Relaxed crystal structures

NaMg2GaS4 (I-42m), relaxed in r2SCAN:
{"group": "I-42m", "cell": {"a": 5.996, "c": 10.159}, "sites": [["Ga", "2a", 0, 0, 0], ["Na", "2b", 0, 0, 0.5], ["Mg", "4d", 0, 0.5, 0.25], ["S", "8i", 0.2197, 0.2197, 0.1289]]}

LiMg2GaS4 (I-42m), relaxed in r2SCAN:
{"group": "I-42m", "cell": {"a": 5.645, "c": 10.768}, "sites": [["Ga", "2a", 0, 0, 0], ["Li", "2b", 0, 0, 0.5], ["Mg", "4d", 0, 0.5, 0.25], ["S", "8i", 0.2366, 0.2366, 0.1196]]}
